Relaxed structures from a DFT study of these cases:
- an N dangling bond (backed by two Si) with added H near the interface of Si3N4 on Si(001)
- an N dangling bond (backed by two Si) near the interface of Si3N4 on Si(001)

They can include metastable forms and reference structures, such as a clean host or a free molecule. Learned potentials proposed many of the starting structures, and made any amorphous part.

A periodic cell (H17N72Si163, charge -1), relaxed in r2SCAN:
252
Lattice="11.5491 0 0 0 11.5491 0 0.5542 0.4135 28.1478" pbc="T T T"
N 6.868 3.536 0.03
Si 6.562 8.955 0.028
N 11.409 5.03 0.087
N 6.56 10.643 0.122
H 0.106 5.999 0.252
N 4.037 3.934 0.455
N 4.158 0.233 0.57
Si 9.716 0.461 0.791
Si 9.927 4.564 0.968
Si 9.718 8.475 0.964
Si 2.48 3.461 1.132
Si 5.638 3.803 1.203
Si 2.55 11.524 1.23
Si 2.817 7.727 1.324
Si 5.647 11.418 1.405
Si 5.213 7.84 1.539
Si 9.968 2.374 2.211
Si 2.127 5.664 2.339
Si 9.772 6.394 2.371
Si 5.883 5.812 2.501
Si 9.633 10.209 2.482
Si 5.992 1.922 2.57
Si 2.166 9.641 2.572
Si 2.266 1.81 2.699
Si 5.716 9.682 2.925
Si 8.036 2.165 3.72
Si 0.185 6.059 3.698
Si 0.2 2.15 3.785
Si 7.873 6.051 3.765
Si 0.1 9.885 3.765
Si 3.967 5.774 3.885
Si 7.825 9.85 3.95
Si 4.145 1.933 4.05
Si 3.841 9.737 4.217
Si 0.182 4.111 5.108
Si 7.929 4.081 5.114
Si 0.169 7.927 5.142
Si 0.165 0.226 5.193
Si 7.893 0.272 5.224
Si 7.852 7.887 5.238
Si 4.047 3.929 5.299
Si 3.95 7.702 5.317
Si 4.004 0.125 5.491
Si 9.828 4.061 6.516
Si 9.809 0.181 6.601
Si 2.063 4.032 6.562
Si 6.02 4.032 6.56
Si 2.023 7.848 6.614
Si 5.931 7.839 6.599
Si 9.809 7.861 6.553
Si 2.013 0.204 6.689
Si 6.012 0.187 6.684
Si 9.812 2.152 7.918
Si 9.813 5.95 7.938
Si 5.978 2.148 7.981
Si 2.04 2.155 7.987
Si 2.056 5.933 7.96
Si 5.968 5.932 7.96
Si 2.068 9.768 7.976
Si 5.972 9.756 7.975
Si 9.806 9.769 7.953
Si 4.009 2.155 9.298
Si 7.91 2.15 9.32
Si 7.887 5.948 9.315
Si 11.713 5.932 9.338
Si 4.009 5.956 9.289
Si 7.884 9.739 9.343
Si 4.02 9.774 9.309
Si 11.688 2.151 9.352
Si 11.717 9.745 9.354
Si 4.019 0.185 10.599
Si 7.893 0.184 10.607
Si 11.719 0.175 10.63
Si 4 4.07 10.686
Si 7.882 4.066 10.72
Si 11.718 4.062 10.745
Si 4.017 7.846 10.703
Si 7.873 7.818 10.745
Si 11.729 7.817 10.749
Si 5.951 0.223 11.928
Si 2.107 0.202 11.964
Si 9.802 11.671 11.97
Si 2.113 4.079 12.102
Si 5.916 4.084 12.05
Si 9.8 4.072 12.095
Si 2.121 7.829 12.127
Si 5.919 7.827 12.107
Si 9.8 7.781 12.111
Si 5.883 2.125 13.322
Si 9.812 2.059 13.27
Si 2.08 9.852 13.338
Si 5.98 9.87 13.284
Si 2.151 2.101 13.36
Si 9.802 9.756 13.356
Si 2.145 5.929 13.61
Si 5.884 5.91 13.57
Si 9.805 5.917 13.6
Si 7.86 2.023 14.531
Si 11.732 2.022 14.6
Si 4.052 10.018 14.585
Si 7.871 9.735 14.68
Si 11.712 9.774 14.721
Si 4.027 2.198 14.803
Si 7.816 5.841 14.929
Si 11.767 5.921 14.995
Si 4.029 5.918 15.13
Si 7.862 11.719 15.92
Si 4.129 8.212 15.984
Si 11.645 11.722 16.026
Si 4.017 0.281 16.134
Si 7.869 3.737 16.085
Si 11.729 3.786 16.107
Si 7.779 7.865 16.152
Si 11.849 7.975 16.256
Si 4.006 3.802 16.602
H 9.621 9.783 17.131
Si 9.689 0.677 17.294
Si 9.806 3.155 17.288
Si 9.749 8.296 17.319
Si 2.373 8.673 17.412
Si 6.043 11.704 17.385
Si 1.992 11.784 17.411
Si 5.918 8.526 17.474
Si 6.184 3.223 17.668
Si 1.816 3.307 17.753
N 6.083 10.136 18.167
N 2.109 10.243 18.264
N 6.305 1.542 18.445
N 1.618 1.632 18.489
N 2.794 7.426 18.55
N 5.663 7.387 18.741
N 9.822 3.992 18.868
N 6.668 4.322 18.944
H 11.613 7.189 18.909
H 6.763 10.098 18.936
N 1.355 4.52 18.954
H 6.471 6.857 19.051
Si 4.21 6.818 19.428
Si 9.925 11.15 19.42
N 4.045 5.092 19.451
N 11.135 9.886 19.456
Si 1.384 7.331 19.553
Si 9.825 8.713 19.628
Si 8.238 4.067 19.673
Si 11.345 4.25 19.765
Si 1.252 10.14 19.807
Si 0.772 1.362 20.064
N 8.744 10.074 20.128
Si 6.418 1.686 20.213
N 10.659 0.86 20.253
Si 5.419 4.321 20.269
Si 2.504 4.887 20.283
H 10.039 1.642 20.443
N 7.816 2.624 20.624
N 1.668 8.731 20.561
N 5.087 2.675 20.658
N 0.486 2.916 20.66
N 1.774 6.333 20.824
N 1.589 11.531 20.815
H 3.991 10.195 20.895
N 9.301 7.762 20.991
N 8.431 5.053 21.058
N 4.2 7.171 21.193
N 10.978 5.082 21.269
H 6.051 8.473 21.315
N 6.002 0.554 21.505
Si 2.621 7.704 21.54
Si 8.333 9.199 21.598
N 5.857 5.041 21.707
Si 9.598 6.144 21.674
N 6.612 9.216 21.738
N 3.059 4.357 21.824
N 3.989 10.386 21.898
Si 11.232 3.495 22.044
Si 8.223 3.645 22.001
Si 4.882 1.803 22.134
Si 4.42 5.658 22.2
Si 2.658 11.47 22.234
Si 5.701 10.573 22.284
N 3.171 1.563 22.372
N 9.748 2.828 22.378
H 11.607 8.775 22.482
Si 2.494 3.101 22.826
H 11.026 11.576 22.799
N 11.316 7.987 23.05
N 2.421 8.077 23.12
N 0.804 3.018 23.213
N 8.967 9.543 23.227
N 9.302 6.42 23.416
N 7.971 3.822 23.733
N 5.439 2.034 23.804
Si 9.823 8.087 23.82
N 2.098 10.835 23.813
N 10.892 11.526 23.808
N 8.221 0.95 23.853
Si 9.09 2.435 23.89
N 4.23 5.95 23.91
Si 1.11 7.428 23.926
N 6.046 10.828 24.005
N 1.355 5.787 24.087
Si 9.225 11.087 24.167
H 4.434 7.912 24.261
Si 2.672 9.244 24.317
Si 6.584 0.888 24.431
N 3.071 3.523 24.373
H 0.595 5.27 24.518
Si 8.388 5.342 24.472
Si 2.836 5.205 24.715
N 4.303 8.818 24.706
Si 11.971 2.737 24.833
Si 0.799 11.538 24.769
N 7.05 6.317 24.899
Si 5.505 5.64 25.002
N 10.261 2.512 25.07
Si 4.466 2.8 25.05
N 1.408 8.428 25.329
Si 5.556 9.775 25.284
N 1.283 1.483 25.536
N 10.1 8.396 25.552
N 5.246 4.136 25.783
N 11.94 4.079 25.898
N 8.813 10.841 25.851
N 9.118 4.905 26.012
N 11.888 10.711 26.144
N 6.579 1.013 26.184
Si 10.299 3.729 26.24
N 3.926 1.734 26.306
N 6.986 8.844 26.292
Si 11.666 9.032 26.256
Si 8.824 9.228 26.348
Si 6.767 7.075 26.45
N 2.815 5.334 26.47
N 4.757 10.581 26.53
N 5.194 6.517 26.573
Si 2.307 1.719 26.928
Si 5.039 0.641 26.991
H 4.03 10.047 26.987
Si 8.003 11.942 27.021
Si 1.42 4.577 27.141
Si 4.442 5.06 27.053
H 10.248 3.27 27.628
Si 8.587 5.093 27.675
N 7.785 6.588 27.706
Si 12.002 11.075 27.817
N 9.034 1.328 27.901
N 2.055 3.183 27.933
H 2.985 8.323 28.043
N 11.609 9.247 28.029
N 2.04 11.885 27.991
H 7.759 2.981 28.117
H 8.386 7.317 28.079
N 8.847 9.008 28.062

A periodic cell (H17N72Si163, charge +1), relaxed in r2SCAN:
252
Lattice="11.5491 0 0 0 11.5491 0 0.5542 0.4135 28.1478" pbc="T T T"
N 6.852 3.536 0.019
N 11.391 5.034 0.065
Si 6.573 8.947 0.054
N 6.561 10.633 0.13
H 0.108 5.992 0.26
N 4.027 3.95 0.463
N 4.155 0.197 0.578
Si 9.722 0.452 0.805
Si 9.92 4.561 0.972
Si 9.725 8.459 0.972
Si 2.469 3.469 1.146
Si 5.634 3.802 1.21
Si 2.544 11.514 1.247
Si 2.814 7.727 1.328
Si 5.647 11.409 1.422
Si 5.211 7.831 1.548
Si 9.97 2.37 2.216
Si 2.12 5.668 2.345
Si 9.77 6.386 2.376
Si 5.883 5.806 2.511
Si 9.634 10.198 2.483
Si 5.988 1.92 2.574
Si 2.161 9.634 2.584
Si 2.266 1.809 2.703
Si 5.719 9.673 2.936
Si 8.035 2.162 3.721
Si 0.182 6.056 3.705
Si 0.2 2.15 3.79
Si 7.872 6.047 3.772
Si 0.098 9.881 3.773
Si 3.962 5.77 3.888
Si 7.828 9.845 3.955
Si 4.143 1.932 4.056
Si 3.839 9.732 4.224
Si 0.181 4.11 5.114
Si 7.928 4.077 5.117
Si 0.164 7.925 5.146
Si 0.163 0.225 5.195
Si 7.892 0.27 5.223
Si 7.852 7.883 5.242
Si 4.043 3.928 5.305
Si 3.946 7.696 5.32
Si 4.002 0.123 5.493
Si 9.826 4.059 6.52
Si 9.806 0.18 6.601
Si 2.06 4.033 6.569
Si 6.018 4.032 6.561
Si 2.019 7.844 6.615
Si 5.929 7.836 6.598
Si 9.806 7.857 6.556
Si 2.01 0.202 6.69
Si 6.011 0.186 6.683
Si 9.81 2.15 7.918
Si 9.81 5.949 7.941
Si 9.802 9.768 7.95
Si 5.975 2.147 7.979
Si 2.036 2.153 7.989
Si 2.05 5.934 7.967
Si 5.966 5.932 7.961
Si 2.065 9.765 7.973
Si 5.969 9.754 7.97
Si 4.007 2.155 9.295
Si 7.907 2.15 9.316
Si 11.706 5.936 9.346
Si 4.008 5.959 9.289
Si 7.884 5.95 9.315
Si 7.88 9.738 9.336
Si 11.713 9.743 9.348
Si 4.017 9.774 9.302
Si 11.683 2.15 9.352
Si 4.016 0.183 10.591
Si 7.889 0.181 10.598
Si 11.716 0.169 10.622
Si 3.999 4.071 10.681
Si 7.879 4.067 10.714
Si 11.711 4.062 10.745
Si 7.868 7.823 10.741
Si 4.014 7.85 10.701
Si 11.718 7.825 10.755
Si 5.948 0.219 11.917
Si 2.103 0.198 11.953
Si 5.915 4.086 12.043
Si 9.797 11.663 11.957
Si 2.11 4.081 12.093
Si 9.791 4.074 12.095
Si 2.117 7.837 12.121
Si 5.916 7.837 12.104
Si 9.784 7.796 12.12
Si 9.81 2.049 13.25
Si 2.142 2.099 13.341
Si 5.886 2.121 13.304
Si 2.077 9.857 13.339
Si 5.98 9.878 13.289
Si 9.781 9.771 13.374
Si 2.135 5.934 13.594
Si 5.882 5.918 13.557
Si 9.795 5.924 13.597
Si 7.863 1.999 14.509
Si 11.726 2.018 14.581
Si 4.053 10.024 14.585
Si 7.85 9.766 14.715
Si 11.706 9.78 14.715
Si 4.024 2.182 14.772
Si 7.803 5.863 14.928
Si 11.76 5.93 14.981
Si 4.023 5.932 15.102
Si 7.887 3.728 16.032
Si 4.123 8.217 15.984
Si 11.644 11.728 16.017
Si 7.832 11.754 15.979
Si 4.005 0.29 16.137
Si 11.706 3.791 16.075
Si 7.769 7.882 16.174
Si 11.842 7.978 16.244
Si 3.975 3.805 16.531
H 9.636 9.798 17.159
Si 9.703 0.682 17.303
Si 9.795 3.155 17.274
Si 9.753 8.305 17.317
Si 2.354 8.688 17.389
Si 5.989 11.736 17.447
Si 1.985 11.791 17.405
Si 5.903 8.557 17.48
Si 6.171 3.201 17.56
Si 1.785 3.308 17.71
N 6.081 10.161 18.21
N 2.122 10.25 18.265
N 1.625 1.648 18.491
N 2.772 7.436 18.543
N 6.166 1.612 18.555
N 6.687 4.354 18.833
N 5.632 7.44 18.792
N 9.799 4.034 18.851
N 1.304 4.536 18.911
H 6.859 10.127 18.883
H 11.599 7.251 18.963
N 3.952 5.088 19.338
H 6.463 7.115 19.274
Si 4.166 6.83 19.388
Si 9.972 11.153 19.416
N 11.177 9.879 19.497
Si 1.386 7.376 19.574
Si 9.852 8.719 19.619
Si 8.244 4.132 19.653
Si 11.311 4.264 19.743
Si 1.298 10.143 19.819
Si 5.361 4.379 19.896
Si 0.784 1.376 20.06
N 8.771 10.091 20.108
Si 2.409 4.871 20.242
N 10.682 0.863 20.275
Si 6.477 1.771 20.28
H 10.055 1.645 20.436
N 7.855 2.688 20.6
N 0.485 2.944 20.646
N 1.774 8.746 20.587
N 1.778 6.337 20.817
N 1.615 11.545 20.813
H 6.182 8.792 20.948
H 4.034 10.266 20.852
N 5.214 3.008 21.005
N 9.31 7.789 20.991
N 8.357 5.129 21.06
N 4.25 6.96 21.2
N 10.944 5.092 21.251
N 5.938 0.652 21.492
N 5.707 4.478 21.579
Si 2.685 7.658 21.557
Si 8.387 9.248 21.6
Si 9.592 6.184 21.676
N 6.653 9.287 21.704
N 2.981 4.297 21.773
N 4.021 10.393 21.866
Si 11.232 3.509 22.037
Si 8.259 3.688 21.998
Si 4.291 5.443 22.17
Si 2.663 11.44 22.231
Si 4.873 1.796 22.279
Si 5.713 10.598 22.289
N 3.181 1.549 22.358
N 9.746 2.853 22.372
H 11.642 8.789 22.509
Si 2.454 3.054 22.838
H 11.041 11.583 22.8
N 11.344 7.979 23.043
N 2.473 8.036 23.13
N 0.782 2.994 23.21
N 8.992 9.555 23.229
N 9.31 6.434 23.415
N 7.956 3.845 23.71
N 8.225 0.956 23.843
N 4.271 5.826 23.845
Si 9.851 8.097 23.828
N 2.12 10.809 23.804
N 10.912 11.533 23.811
N 5.452 2.031 23.873
Si 9.079 2.447 23.888
Si 1.135 7.408 23.923
N 6.067 10.837 23.991
N 1.375 5.759 24.059
H 4.516 7.947 24.15
Si 9.249 11.097 24.183
Si 2.703 9.216 24.33
N 3.081 3.486 24.353
Si 6.613 0.877 24.478
H 0.619 5.253 24.519
Si 8.398 5.357 24.482
Si 2.84 5.164 24.718
N 4.351 8.805 24.666
Si 11.95 2.715 24.843
Si 0.819 11.523 24.775
N 7.041 6.313 24.877
Si 5.51 5.616 25.012
N 10.243 2.515 25.068
Si 4.455 2.786 25.109
N 1.431 8.407 25.325
Si 5.588 9.765 25.282
N 1.291 1.476 25.532
N 10.116 8.401 25.549
N 5.236 4.128 25.806
N 11.938 4.072 25.884
N 8.819 10.844 25.853
N 9.115 4.907 26.008
N 11.915 10.693 26.144
N 6.582 0.998 26.207
Si 10.294 3.734 26.245
N 3.917 1.715 26.333
N 6.994 8.847 26.268
Si 11.687 9.017 26.265
Si 6.758 7.086 26.433
Si 8.834 9.227 26.352
N 2.812 5.322 26.454
N 5.18 6.52 26.538
N 4.743 10.569 26.497
Si 5.034 0.614 27.012
Si 2.295 1.71 26.953
H 4.067 10.005 26.997
Si 8.014 11.935 27.049
Si 1.409 4.572 27.142
Si 4.434 5.069 27.068
H 10.245 3.261 27.625
Si 8.575 5.093 27.681
N 7.772 6.588 27.683
Si 12.001 11.063 27.827
N 9.044 1.33 27.908
N 2.049 3.184 27.931
H 2.991 8.329 28.043
N 11.614 9.233 28.028
N 2.034 11.878 28.002
H 7.75 2.983 28.12
H 8.368 7.315 28.069
N 8.853 8.998 28.058

A periodic cell (H17N72Si163, charge +1), relaxed in r2SCAN:
252
Lattice="11.5491 0 0 0 11.5491 0 0.5542 0.4135 28.1478" pbc="T T T"
N 6.869 3.54 0.032
Si 6.56 8.959 0.02
N 11.422 5.015 0.107
N 6.572 10.649 0.131
H 0.081 6.001 0.223
N 4.036 3.925 0.459
N 4.16 0.23 0.575
Si 9.725 0.445 0.788
Si 9.717 8.47 0.948
Si 9.929 4.552 0.961
Si 2.481 3.449 1.126
Si 5.637 3.803 1.202
Si 2.552 11.524 1.228
Si 2.814 7.727 1.324
Si 5.65 11.419 1.404
Si 5.213 7.843 1.534
Si 9.965 2.363 2.226
Si 2.127 5.665 2.344
Si 9.768 6.39 2.378
Si 5.88 5.814 2.501
Si 9.633 10.187 2.496
Si 5.994 1.923 2.576
Si 2.162 9.635 2.58
Si 2.268 1.811 2.709
Si 5.714 9.676 2.929
Si 8.035 2.162 3.728
Si 0.185 6.049 3.695
Si 0.204 2.146 3.79
Si 7.872 6.05 3.765
Si 0.097 9.882 3.768
Si 3.967 5.771 3.887
Si 7.817 9.854 3.955
Si 4.149 1.933 4.053
Si 3.837 9.742 4.22
Si 0.18 4.111 5.119
Si 7.928 4.082 5.121
Si 0.164 7.923 5.148
Si 0.163 0.224 5.201
Si 7.894 0.273 5.233
Si 7.852 7.885 5.244
Si 4.046 3.928 5.308
Si 3.956 7.697 5.321
Si 4.005 0.123 5.499
Si 9.827 4.058 6.522
Si 9.807 0.181 6.605
Si 2.064 4.031 6.569
Si 6.023 4.03 6.565
Si 5.933 7.841 6.604
Si 2.021 7.853 6.612
Si 9.805 7.862 6.555
Si 2.011 0.205 6.691
Si 6.013 0.186 6.687
Si 9.811 2.149 7.925
Si 9.81 5.951 7.942
Si 5.976 2.144 7.985
Si 2.039 2.153 7.992
Si 2.057 5.935 7.962
Si 5.966 5.929 7.965
Si 2.07 9.773 7.978
Si 5.974 9.757 7.979
Si 9.807 9.773 7.957
Si 7.908 2.149 9.321
Si 4.009 2.155 9.297
Si 7.889 5.949 9.318
Si 11.71 5.939 9.339
Si 4.01 5.96 9.288
Si 7.886 9.738 9.344
Si 4.021 9.771 9.307
Si 11.686 2.152 9.353
Si 11.715 9.745 9.354
Si 4.018 0.183 10.593
Si 7.89 0.181 10.608
Si 11.723 0.177 10.628
Si 3.998 4.069 10.679
Si 7.877 4.061 10.718
Si 11.718 4.062 10.741
Si 4.016 7.847 10.699
Si 7.873 7.821 10.743
Si 11.733 7.824 10.749
Si 5.947 0.22 11.926
Si 2.109 0.201 11.96
Si 5.913 4.087 12.045
Si 9.803 11.672 11.968
Si 2.112 4.082 12.095
Si 9.798 4.075 12.093
Si 2.125 7.827 12.126
Si 5.917 7.823 12.101
Si 9.801 7.782 12.111
Si 2.149 2.105 13.345
Si 5.877 2.124 13.311
Si 9.809 2.06 13.265
Si 2.08 9.852 13.333
Si 5.981 9.862 13.274
Si 9.806 9.761 13.351
Si 2.145 5.929 13.603
Si 5.882 5.911 13.563
Si 9.805 5.919 13.595
Si 7.849 2.028 14.53
Si 11.738 2.026 14.596
Si 4.054 10.011 14.585
Si 7.867 9.733 14.676
Si 11.717 9.77 14.721
Si 4.022 2.207 14.799
Si 7.812 5.843 14.924
Si 11.77 5.919 14.991
Si 4.028 5.913 15.124
Si 7.872 11.717 15.907
Si 4.131 8.2 15.976
Si 11.637 11.726 16.012
Si 4.019 0.284 16.114
Si 7.869 3.743 16.081
Si 11.727 3.791 16.1
Si 7.788 7.865 16.144
Si 11.848 7.972 16.25
Si 4.004 3.808 16.598
H 9.617 9.785 17.12
Si 9.691 0.68 17.296
Si 9.805 3.159 17.287
Si 9.751 8.301 17.322
Si 2.379 8.67 17.41
Si 6.042 11.707 17.391
Si 1.995 11.785 17.414
Si 5.918 8.52 17.472
Si 6.184 3.225 17.668
Si 1.814 3.309 17.753
N 6.082 10.136 18.15
N 2.099 10.241 18.25
N 6.303 1.542 18.44
N 1.613 1.632 18.477
N 2.796 7.423 18.544
N 5.665 7.392 18.742
N 9.821 3.993 18.863
N 6.667 4.32 18.94
N 1.353 4.52 18.948
H 11.617 7.19 18.9
H 6.687 10.094 18.978
H 6.481 6.907 19.1
N 4.044 5.088 19.444
Si 4.211 6.815 19.427
Si 9.924 11.149 19.426
N 11.134 9.888 19.452
Si 1.386 7.329 19.55
Si 9.821 8.716 19.631
Si 8.237 4.068 19.672
Si 11.344 4.251 19.764
Si 1.25 10.14 19.808
Si 0.772 1.364 20.067
N 8.744 10.078 20.131
N 10.659 0.869 20.241
Si 6.422 1.685 20.218
Si 5.416 4.318 20.263
Si 2.504 4.883 20.282
H 10.038 1.648 20.441
N 7.819 2.624 20.62
N 1.674 8.73 20.553
N 5.087 2.672 20.653
N 0.491 2.92 20.66
N 1.775 6.331 20.82
N 1.591 11.532 20.809
H 3.988 10.189 20.896
N 9.296 7.763 20.988
N 8.429 5.054 21.056
N 4.202 7.164 21.19
N 10.976 5.083 21.265
H 6.041 8.446 21.367
N 6.002 0.552 21.504
Si 2.624 7.703 21.539
Si 8.328 9.199 21.599
N 5.854 5.032 21.706
Si 9.596 6.147 21.673
N 6.607 9.219 21.725
N 3.06 4.355 21.823
N 3.986 10.384 21.898
Si 11.232 3.495 22.046
Si 8.223 3.645 22.001
Si 4.88 1.801 22.133
Si 4.416 5.651 22.202
Si 2.658 11.469 22.236
Si 5.698 10.571 22.284
N 3.169 1.563 22.37
N 9.748 2.828 22.377
H 11.608 8.78 22.49
Si 2.492 3.099 22.829
H 11.028 11.571 22.799
N 11.315 7.983 23.044
N 2.421 8.073 23.118
N 0.802 3.019 23.216
N 8.965 9.541 23.227
N 9.299 6.42 23.414
N 7.969 3.823 23.732
N 5.438 2.033 23.803
Si 9.822 8.085 23.817
N 2.096 10.833 23.812
N 10.891 11.524 23.809
N 8.22 0.949 23.851
Si 9.088 2.434 23.888
N 4.229 5.947 23.912
Si 1.108 7.423 23.921
N 6.043 10.827 24.006
N 1.353 5.782 24.086
Si 9.225 11.087 24.163
H 4.431 7.909 24.27
Si 2.671 9.24 24.315
Si 6.584 0.886 24.428
N 3.07 3.52 24.375
H 0.59 5.266 24.51
Si 8.384 5.345 24.468
Si 2.834 5.201 24.716
N 4.3 8.817 24.711
Si 11.966 2.734 24.836
Si 0.798 11.534 24.768
N 7.047 6.319 24.901
Si 4.466 2.799 25.049
Si 5.503 5.638 25.003
N 10.255 2.51 25.074
N 1.407 8.422 25.326
Si 5.553 9.775 25.283
N 1.28 1.48 25.539
N 10.098 8.393 25.552
N 5.247 4.133 25.786
N 11.935 4.073 25.907
N 8.816 10.842 25.851
N 9.115 4.91 26.011
N 11.889 10.706 26.145
N 6.582 1.012 26.186
Si 10.291 3.731 26.237
Si 11.665 9.026 26.248
N 3.927 1.731 26.308
N 6.986 8.845 26.295
Si 8.824 9.228 26.342
N 2.814 5.328 26.473
Si 6.764 7.076 26.451
N 4.766 10.576 26.543
N 5.193 6.514 26.58
Si 2.307 1.715 26.923
Si 5.042 0.64 26.989
H 4.022 10.05 26.98
Si 8.008 11.942 27.015
Si 1.421 4.57 27.142
Si 4.441 5.055 27.052
H 10.22 3.283 27.634
Si 8.582 5.1 27.669
N 7.781 6.593 27.713
Si 12.009 11.061 27.815
N 9.043 1.321 27.911
N 2.055 3.175 27.936
H 2.976 8.319 28.045
N 11.614 9.237 28.028
N 2.039 11.883 27.997
H 7.747 2.983 28.102
H 8.389 7.322 28.075
N 8.848 9.011 28.061
